Relaxed point defects in Ag2CdSiSe3S (Cm)

Each is one defect in a periodic cell, named by the atoms that it adds and removes. Nearby atoms may have rearranged, and its site needn't be the most stable one. Unless it was free, the lattice is the bulk crystal's, which may come from another functional.

One Si vacancy (Ag16Cd8S8Se24Si7), relaxed in r2SCAN+rVV10:
63
Lattice="-8.05 -8.1486 -0.016 -8.05 8.1486 -0.016 24.0385 0 -11.8248" pbc="T T T"
Ag 16.139 -1.427 -11.748
Ag 16.139 1.427 -11.748
Ag 15.682 -6.135 -11.634
Ag 15.682 6.135 -11.634
Se 12.779 0 -10.963
Se 16.246 -3.855 -10.426
Se 16.246 3.855 -10.426
Se 20.331 0 -10.324
S 11.8 -4.127 -10.245
S 7.822 0 -10.213
S 14.876 0 -10.214
S 11.8 4.127 -10.245
Si 10.032 -4.073 -9.054
Si 10.032 4.073 -9.054
Si 6.12 0 -9.019
Cd 5.981 -4.136 -8.838
Cd 5.981 4.136 -8.838
Cd 2.431 0 -8.484
Cd 11.969 0 -8.425
Se 9.946 -2.056 -7.97
Se 9.946 2.056 -7.97
Se 6.03 -1.79 -7.564
Se 6.03 1.79 -7.564
Se 5.71 -6.323 -7.493
Se 1.753 -2.353 -7.526
Se 1.753 2.353 -7.526
Se 5.71 6.323 -7.493
Ag 3.869 -1.697 -6.077
Ag 3.869 1.697 -6.077
Ag 8.242 -2.077 -6.005
Ag 8.242 2.077 -6.005
Ag 3.565 -5.968 -5.932
Ag -0.448 -2.213 -5.867
Ag -0.448 2.213 -5.867
Ag 3.565 5.968 -5.932
Se 0.354 0 -4.604
S -4.397 0 -4.459
S -0.25 -4.169 -4.363
Se 4.201 -3.895 -4.447
Se 8.214 0 -4.367
Se 4.201 3.895 -4.447
S -0.25 4.169 -4.363
S 3.808 0 -4.19
Cd -2.032 0 -3.374
Si -1.99 -4.105 -3.111
Si -6.022 0 -3.075
Si -1.99 4.105 -3.111
Cd 1.953 -4.011 -3.001
Si 2.02 0 -3.013
Cd 1.953 4.011 -3.001
Cd -10.099 0 -2.863
Se -2 -2.197 -1.845
Se -2 2.197 -1.845
Se -6.229 -6.366 -1.592
Se -9.976 -2.351 -1.602
Se -6.019 -1.813 -1.649
Se -6.019 1.813 -1.649
Se -9.976 2.351 -1.602
Se -6.229 6.366 -1.592
Ag -12.195 -2.341 -0.167
Ag -12.195 2.341 -0.167
Ag -3.894 -2.155 -0.05
Ag -3.894 2.155 -0.05
